Relaxed structures: amorphous Al50Ta36Si14 oxide

A learned potential made each cell by melting and quenching, and DFT then relaxed it at 0 K.

A cell of the glass, with its volume free (Al16O64Si5Ta12), relaxed in r2SCAN+rVV10:
97
Lattice="10.752 0 0 0 10.752 0 0 0 10.752" pbc="T T T"
O 3.361 8.066 0.113
Ta 7.503 2.321 0.336
O 1.164 2.81 0.269
O 5.85 1.249 0.407
Al 4.369 3.802 0.361
O 3.691 0.017 0.672
Al 9.451 5.089 0.651
O 2.849 4.954 0.772
O 6.461 9.304 0.834
O 6.073 3.861 1.038
O 1.19 9.268 1.278
O 0.249 5.005 1.556
O 3.609 2.81 1.675
Al 1.611 3.793 1.728
Ta 5.321 10.314 1.846
O 7.953 2.634 2.12
O 8.61 5.299 2.201
O 4.29 8.944 2.506
O 10.112 7.583 2.704
Ta 6.928 4.295 2.802
Al 0.249 9.038 2.756
O 0.666 2.624 2.855
Al 10.201 5.907 2.901
O 10.425 10.661 3.115
Si 3.807 3.125 3.247
O 6.266 6.039 3.256
O 6.171 0.206 3.379
O 2.57 4.235 3.384
O 5.297 3.58 3.616
O 1.578 8.443 3.833
Al 3.303 8.666 3.912
Ta 10.702 1.467 4.072
O 3.381 1.828 4.065
O 0.484 5.661 4.357
O 7.788 4.196 4.546
O 3.862 7.17 4.634
O 9.009 1.954 4.767
Ta 5.677 6.927 4.848
O 6.272 8.633 4.772
O 3.613 10.125 4.762
Al 1.648 4.346 4.912
Al 0.715 7.344 4.939
Al 6.718 10.32 4.977
Si 2.911 0.733 5.132
O 1.296 0.653 5.168
O 10.109 8.255 5.342
O 8.416 10.24 5.32
Si 8.146 3.039 5.594
O 0.536 3.175 5.601
O 3.058 4.022 5.998
Si 9.164 9.162 6.22
O 6.786 2.48 6.27
O 1.737 7.001 6.314
O 6.058 0.135 6.539
O 5.914 6.309 6.547
O 3.48 1.205 6.6
O 8.995 3.449 6.921
O 8.044 8.222 7.005
O 3.611 9.213 7.145
Al 0.038 3.18 7.297
Ta 3.714 3.09 7.483
O 10.047 9.839 7.465
Al 4.594 10.633 7.482
Si 6.731 1.56 7.629
Ta 2.604 7.811 7.711
O 4.976 4.305 7.881
O 10.123 6.992 7.854
O 8.04 0.636 7.992
O 1.819 3.106 8.064
O 5.146 1.586 8.234
Al 5.738 5.92 8.333
O 10.582 1.715 8.387
O 7.612 5.505 8.421
O 4.034 6.787 8.407
Al 8.491 3.972 8.643
O 10.351 4.343 8.611
Ta 8.421 7.313 8.608
O 7.218 2.696 8.913
Ta 9.509 0.05 9.017
Al 0.075 5.946 9.024
O 1.6 8.745 9.012
O 2.851 0.43 9.204
O 1.784 6.147 9.185
O 6.453 7.479 9.2
O 5.275 10.138 9.168
Ta 1.5 1.836 9.546
O 8.38 9.141 9.543
O 3.651 2.692 9.814
Al 6.526 9.104 9.85
Al 4.51 0.957 9.96
O 0.543 0.136 10.097
O 4.946 5.333 10.141
O 9.591 6.402 10.238
Ta 3.333 6.3 10.293
O 8.657 3.838 10.497
O 8.648 0.926 10.59
Ta 2.212 9.673 10.605

A cell of the glass, with its volume free (Al18O67Si5Ta12), relaxed in r2SCAN+rVV10:
102
Lattice="11.0011 0 0 0 11.0011 0 0 0 11.0011" pbc="T T T"
O 2.288 7.015 0.001
Si 1.666 0.951 0.091
Ta 9.908 9.918 0.119
O 7 7.617 0.172
O 2.887 10.968 0.299
Al 7.176 0.088 0.405
Ta 8.635 6.556 0.429
Al 1.612 5.466 0.453
O 9.886 7.897 0.462
O 3.019 4.294 0.623
Al 4.524 0.337 0.763
O 9.337 4.915 1.15
O 5.923 3.907 1.183
O 8.085 9.81 1.212
O 6.254 1.175 1.32
O 1.481 2.009 1.272
O 0.967 4.634 1.873
O 10.678 9.957 1.924
Al 2.355 3.234 2.129
Al 5.762 2.52 2.296
O 8.021 6.814 2.309
Ta 7.108 8.451 2.29
O 5.275 8.337 2.369
O 3.949 2.324 2.525
O 4.32 10.751 2.455
Ta 10.187 4.319 2.774
O 2.18 8.969 3.079
O 10.434 2.566 3.169
Al 3.949 9.163 3.279
Ta 0.657 9.924 3.491
O 1.848 0.62 3.747
O 8.489 4.578 3.704
Al 3.65 0.76 3.765
O 6.517 2.266 3.835
O 2.814 5.683 3.81
O 7.775 9.054 3.87
O 1.817 3.314 3.961
O 0.054 5.293 4.194
O 6.327 6.221 4.249
Al 0.674 1.851 4.287
O 4.838 4.1 4.402
Si 1.601 4.876 4.54
O 10.673 8.732 4.515
O 10.569 0.345 4.616
Si 7.786 5.683 4.603
O 4.187 7.826 4.634
Ta 4.489 5.946 4.788
O 3.948 10.257 4.795
Si 5.534 2.778 4.977
O 8.744 6.93 5.061
Al 9.022 8.738 5.108
O 4.293 1.719 5.238
O 8.904 2.277 5.86
Al 4.42 9.021 5.927
O 0.635 2.011 6.081
O 1.775 5.104 6.114
O 8.62 10.224 6.06
O 7.876 5.059 6.217
O 6.132 9.059 6.289
Ta 9.85 0.802 6.387
O 6.16 2.919 6.468
O 4.615 5.703 6.591
Al 9.087 6.344 6.723
Al 7.84 3.335 6.803
Al 4.221 1.483 7.021
O 9.477 8.019 7.083
O 0.422 9.867 7.145
O 3.271 8.744 7.198
O 2.689 0.616 7.346
Ta 7.003 10.306 7.39
O 5.518 0.439 7.57
O 3.381 3.027 7.553
O 10.24 5.41 7.555
Al 1.067 5.621 7.638
Al 2.141 9.985 7.672
O 8.349 0.695 7.9
Ta 1.456 2.193 7.903
Al 3.947 4.718 7.871
Si 10.726 8.625 7.97
O 0.837 7.407 8.132
O 10.672 1.305 8.176
O 0.822 3.905 8.346
O 8.54 3.243 8.399
O 2.685 5.807 8.486
O 7.098 9.241 8.881
Al 9.18 1.657 9.212
O 5.053 4.507 9.221
Ta 2.756 7.672 9.322
O 10.08 9.215 9.336
O 2.036 9.391 9.326
Ta 10 4.427 9.39
O 4.585 7.839 9.572
O 1.828 1.765 9.669
O 8.574 5.731 9.698
Al 6 8.644 10.117
O 9.993 2.826 10.313
O 0.288 5.41 10.321
O 8.646 0.446 10.496
O 4.531 1.907 10.621
O 0.279 0.117 10.797
Ta 4.665 3.696 10.838
O 5.705 10.201 10.913

A cell of the glass, with its volume free (Al17O66Si4Ta13), relaxed in r2SCAN+rVV10:
100
Lattice="10.6326 0 0 0 10.6326 0 0 0 10.6326" pbc="T T T"
O 10.088 0.348 0.082
O 10.547 7.114 0.093
O 5.557 8.438 0.251
O 2.169 0.973 0.45
O 4.391 6.38 0.505
O 7.794 6.575 0.536
O 5.069 0.987 0.598
O 3.981 3.713 0.555
Ta 7.966 4.305 0.629
Al 3.77 8.117 0.717
Al 8.846 9.806 0.7
Ta 2.865 5.171 0.775
O 6.587 2.903 1.104
Al 5.588 9.962 1.12
O 7.294 10.529 1.095
O 1.196 9.446 1.244
O 9.97 3.308 1.265
O 2.327 7.093 1.38
Al 4.808 2.505 1.518
Ta 0.552 7.728 1.829
O 9.232 8.454 1.8
O 3.922 9.609 1.877
Ta 2.273 0.412 2.217
O 1.931 4.234 2.282
O 8.339 5.007 2.321
Al 8.251 6.886 2.355
O 3.278 1.989 2.564
Al 0.138 4.143 2.595
O 0.596 1.033 2.7
O 0.034 5.967 2.69
O 6.551 6.946 2.846
O 4.005 5.406 3.123
O 5.074 3.201 3.155
Al 3.267 3.706 3.443
O 0.922 8.23 3.629
O 7.39 2.091 3.821
O 8.959 7.416 4.039
Ta 5.331 6.281 4.067
Si 6.207 3.113 4.248
O 0.175 3.255 4.172
O 4.625 8.013 4.3
Al 0.481 1.426 4.459
O 6.687 4.645 4.523
O 2.016 0.522 4.596
O 6.857 9.424 4.573
Ta 0.141 6.847 4.73
O 9.557 0.649 4.904
O 1.715 5.764 5.036
O 4.441 10.501 4.978
Si 5.353 9.208 5.139
O 3.212 3.618 5.203
Al 7.968 8.24 5.194
Ta 8.077 1.511 5.511
O 9.588 5.346 5.527
O 5.796 2.527 5.703
O 7.076 6.747 5.659
Si 3.031 0.085 5.814
Al 10.499 3.8 5.879
Al 7.841 4.981 5.913
O 4.565 6.022 5.972
O 8.668 3.21 6.187
O 0.243 7.906 6.179
O 0.524 2.117 6.361
Al 4.184 2.705 6.421
Ta 2.747 5.272 6.601
O 2.535 9.409 6.561
O 7.275 0.398 6.736
O 5.464 8.639 6.696
O 3.382 1.277 6.812
O 8.502 8.701 6.801
O 1.022 4.419 7.21
O 6.74 4.961 7.336
Ta 5.917 6.888 7.326
Al 1.487 8.297 7.347
O 3.988 4.005 7.621
O 2.393 6.789 7.563
O 9.653 0.716 7.888
Si 0.4 1.63 7.902
Ta 8.35 10.02 8.069
O 10.116 6.243 8.192
O 1.557 0.756 8.547
Al 5.548 4.357 8.612
O 4.889 6.152 8.704
O 0.592 8.942 8.713
O 7.173 7.238 8.774
O 5.815 2.61 8.887
Al 0.269 4.705 8.896
O 0.098 2.805 9.05
O 6.883 10.623 9.135
Ta 9.102 6.939 9.554
O 8.782 8.957 9.712
O 9.285 4.897 9.918
Ta 1.488 10.066 9.95
O 1.651 4.998 10.025
O 2.997 9.007 9.981
Ta 6.637 1.565 10.145
O 8.347 2.44 10.143
O 6.461 4.896 10.119
Al 6.033 6.72 10.334
Al 10.028 2.109 10.627

A cell of the glass, with its volume free (Al18O67Si5Ta12), relaxed in r2SCAN+rVV10:
102
Lattice="10.9796 0 0 0 10.9796 0 0 0 10.9796" pbc="T T T"
O 9.073 3.703 0.032
O 10.572 9.841 0.019
O 3.521 5.716 0.07
Al 10.784 5.928 0.086
O 0.475 7.557 0.275
Al 7.415 4.023 0.43
Ta 0.071 0.627 0.538
O 5.333 7.671 0.56
O 1.685 1.922 0.845
Al 9.899 8.257 0.84
O 7.016 2.141 0.916
Al 6.132 9.269 1.152
Al 6.522 6.51 1.414
O 9.716 6.316 1.475
O 9.573 1.361 1.75
O 7.36 8.033 1.826
Al 7.808 1.116 2.081
O 7.461 4.935 2.055
O 4.724 9.861 2.08
O 0.83 0.054 2.238
O 7.356 10.443 2.179
O 9.823 9.038 2.456
Si 8.924 5.432 2.663
Ta 1.864 2.043 2.763
O 5.527 6.458 2.866
O 9.711 4.108 3.05
Al 8.104 9.061 3.001
O 2.494 3.742 3.052
Al 9.689 2.421 3.296
O 3.254 1.003 3.441
O 2.259 9.43 3.691
Ta 0.366 9.592 3.663
Ta 4.025 10.246 3.732
O 8.031 1.759 3.783
O 0.347 2.181 3.787
O 8.692 6.454 3.866
O 2.955 6.447 4.044
Al 2.773 4.742 4.449
O 5.708 0.122 4.473
Ta 4.744 6.653 4.487
O 4.873 8.659 4.639
O 7.62 8.849 4.663
O 10.559 10.886 4.723
O 4.576 4.662 4.774
O 10.888 8.183 4.758
Al 6.884 1.332 5.154
Al 8.108 7.215 5.28
Al 6.286 9.669 5.605
O 6.527 6.558 5.743
O 3.994 2.191 5.933
O 2.096 4.351 5.967
O 3.523 10.427 5.955
Al 4.919 3.577 6.072
O 6.619 2.803 6.191
O 7.252 0.046 6.318
O 1.248 1.098 6.34
O 1.916 8.126 6.277
Si 10.839 0.332 6.354
O 4.167 6.881 6.547
Al 2.941 1.042 6.589
O 9.077 7.545 6.666
O 0.31 6.029 6.812
Ta 10.935 7.896 6.761
O 9.588 1.161 6.929
Ta 3.476 8.758 6.94
O 10.89 9.85 7.019
O 5.619 8.82 7.074
Si 1.379 4.908 7.29
O 5.316 4.587 7.48
Ta 5.82 6.768 7.642
Al 8.204 0.464 7.732
Ta 6.943 3.573 8.098
O 0.533 3.724 8.068
O 8.813 3.483 8.231
O 7.347 5.512 8.239
O 3.218 0.977 8.321
O 2.333 5.486 8.458
O 2.747 9.245 8.562
O 7.077 1.507 8.689
O 0.434 8.026 8.696
O 8.565 10.116 8.744
O 7.167 7.803 8.788
O 4.63 7.08 9.093
Ta 10.247 3.618 9.497
O 9.785 5.725 9.613
Al 8.161 6.448 9.598
Si 7.745 9.107 9.631
O 3.121 3.173 9.938
O 6.345 3.46 9.94
Al 2.474 4.77 10.032
Ta 1.375 8.93 9.993
Ta 3.058 1.364 10.076
O 10.638 1.791 10.055
Al 6.324 1.657 10.314
O 1.689 10.879 10.396
O 8.725 8.068 10.504
Si 4.086 7.15 10.642
O 6.708 9.906 10.58
O 4.758 0.983 10.68
O 0.802 4.557 10.7
O 2.913 8.258 10.846
O 7.103 5.771 10.857

A cell of the glass, with its volume free (Al17O68Si5Ta13), relaxed in r2SCAN+rVV10:
103
Lattice="10.7469 0 0 0 10.7469 0 0 0 10.7469" pbc="T T T"
Al 6.704 3.245 0.049
O 0.377 4.497 0.037
Al 4.636 1.747 0.253
O 1.212 10.423 0.251
O 3.096 4.544 0.386
O 8.896 6.328 0.35
Al 1.299 8.684 0.533
O 8.225 3.888 0.643
O 5.02 7.832 0.553
Ta 10.522 1.059 0.887
Al 9.053 8.022 0.931
O 5.177 3.268 0.955
O 1.654 2.184 1.289
O 6.608 10.046 1.447
O 10.744 7.899 1.53
Al 4.449 4.772 1.593
O 6.202 5.424 1.615
O 4.149 0.939 1.747
O 2.426 8.245 1.813
Ta 7.999 5.316 1.91
O 9.812 10.279 1.932
Al 4.132 7.874 2.033
O 9.82 2.186 2.145
O 7.922 7.545 2.24
O 4.008 6.248 2.574
Ta 5.644 0.158 2.789
O 9.899 5.235 2.763
Ta 2.679 2.235 2.923
Al 1.146 7.591 2.878
O 3.576 3.922 3.023
O 7.091 1.282 3.053
O 7.66 3.71 3.214
O 4.681 9.108 3.151
Al 8.636 2.119 3.457
O 1.744 0.681 3.665
O 1.556 6.108 3.746
Al 9.858 9.942 3.667
O 1.334 3.289 3.778
Si 7.845 7.615 3.892
O 0.833 9.061 3.893
O 4.227 1.555 4.098
O 7.902 5.994 4.091
Ta 0.17 4.727 4.189
Al 3.539 5.502 4.152
O 9.03 8.578 4.313
O 9.433 0.72 4.485
O 5.288 4.944 4.575
O 9.587 3.153 4.746
O 6.5 7.969 4.7
Si 1.768 10.179 4.671
O 5.827 10.533 4.788
Ta 6.962 4.411 4.884
O 3.856 7.154 5.07
Ta 4.912 8.839 5.249
O 3.172 9.801 5.293
O 6.688 2.565 5.526
Ta 5.168 1.54 5.772
O 2.933 4.978 5.902
O 10.466 5.373 5.883
O 0.702 10.532 5.881
Ta 10.329 1.828 6.026
O 1.285 2.476 6.189
O 7.764 4.828 6.566
O 3.988 2.561 6.717
Al 2.542 3.516 6.857
Ta 3.7 6.558 7.002
O 4.759 8.324 7.099
O 5.461 0.29 7.195
O 5.313 5.523 7.2
O 1.895 7.144 7.249
Al 9.446 5.365 7.318
O 9.637 2.824 7.417
O 7.71 9.483 7.385
Si 0.469 10.117 7.478
O 10.041 0.464 7.642
O 8.443 6.837 7.702
O 10.644 8.638 7.801
Si 6.836 10.689 7.985
O 1.795 10.54 8.203
O 7.667 1.257 8.334
Ta 6.882 5.521 8.291
Si 0.798 7.374 8.409
O 2.131 3.953 8.483
O 10.654 6.032 8.609
Al 8.044 8.28 8.614
Al 9.363 1.653 8.838
O 8.662 4.61 8.833
O 3.843 6.884 8.932
O 6.558 7.279 9.11
O 6.285 9.926 9.389
O 6.205 4.276 9.467
Ta 4.859 8.339 9.567
Al 2.425 0.181 9.745
O 1.342 7.824 9.825
O 0.197 1.995 9.871
O 3.65 9.712 9.936
O 3.2 1.756 9.976
Al 9.754 5.208 10.054
Ta 1.849 3.495 10.285
O 8.527 8.943 10.261
O 8.932 0.839 10.503
O 6.357 1.467 10.627
Al 7.372 10.642 10.704

A cell of the glass, with its volume free (Al16O64Si5Ta12), relaxed in r2SCAN+rVV10:
97
Lattice="10.8071 0 0 0 10.8071 0 0 0 10.8071" pbc="T T T"
Al 7.486 10.767 0.038
Al 4.484 5.681 0.124
O 8.453 1.513 0.178
O 5.593 7.03 0.186
O 1.891 8.496 0.164
O 9.881 3.749 0.533
O 9.917 7.193 0.792
O 0.153 0.971 0.997
Al 5.85 8.35 1.246
Al 8.464 2.959 1.333
O 4.506 4.324 1.282
O 3.217 6.342 1.333
O 7.876 4.767 1.439
Ta 9.827 5.549 1.576
Al 2.666 7.972 1.582
O 6.595 2.635 1.674
O 4.26 8.905 1.91
O 7.362 0.105 1.956
Al 6.194 4.382 1.961
O 0.901 5.201 1.997
O 2.256 2.854 2.072
O 2.387 10.702 2.061
Al 1.363 1.369 2.154
O 4.88 0.714 2.325
Ta 2.661 4.657 2.281
O 7.175 8.199 2.34
Si 6.378 1.28 2.551
O 9.878 9.476 2.687
Si 3.827 10.338 2.664
O 9.012 2.642 2.934
O 1.775 8.304 3.017
O 9.515 5.955 3.337
O 5.766 5.255 3.373
Ta 8.064 9.376 3.456
Ta 0.694 9.744 3.568
O 0.779 0.804 3.715
O 6.648 1.667 4.122
O 2.819 5.093 4.086
O 3.789 10.12 4.267
Al 8.44 2.051 4.415
O 6.482 9.991 4.372
O 8.928 0.306 4.632
O 8.55 8.145 4.738
Al 8.79 6.424 4.831
O 4.044 1.813 4.973
Si 5.972 5.479 4.955
O 7.583 5.16 5.198
Ta 5.199 0.215 5.298
O 0.995 6.962 5.304
O 0.218 9.37 5.346
O 5.924 7.039 5.394
O 4.996 4.466 5.782
Ta 2.457 5.927 5.804
O 8.783 2.985 5.884
O 9.549 6.109 6.427
Ta 9.685 10.705 6.378
O 3.648 7.108 6.484
Ta 4.006 2.809 6.587
Al 5.205 7.944 6.684
O 5.117 9.736 6.685
O 5.648 1.525 6.775
O 2.529 4.246 6.825
O 0.244 0.962 6.938
Ta 0.275 7.903 6.948
Ta 8.598 4.486 7.002
O 8.223 0.573 7.248
O 9.532 9.013 7.247
O 1.819 8.882 7.321
O 2.822 1.673 7.431
O 1.302 6.229 7.549
O 6.96 5.401 7.823
Al 6.925 1.399 7.973
Al 1.248 1.493 8.306
O 4.774 3.489 8.302
O 9.83 4.183 8.309
O 7.348 3.062 8.37
O 5.856 7.933 8.357
Si 6.172 4.17 8.631
Ta 1.972 4.954 8.797
O 0.215 8.106 9.023
O 1.5 3.095 9.107
Al 5.59 9.558 9.149
O 6.498 0.341 9.276
Ta 2.037 9.216 9.261
O 3.867 9.523 9.281
O 1.424 0.11 9.406
O 10.344 1.746 9.355
Al 6.679 6.734 9.438
O 3.479 5.711 9.508
O 8.24 7.346 9.594
Al 10.621 3.544 9.76
O 6.05 4.993 10.012
O 0.687 5.232 10.055
Al 9.623 8.174 10.125
O 9.241 10.068 10.424
Si 9.939 0.806 10.613
O 6.342 9.424 10.801
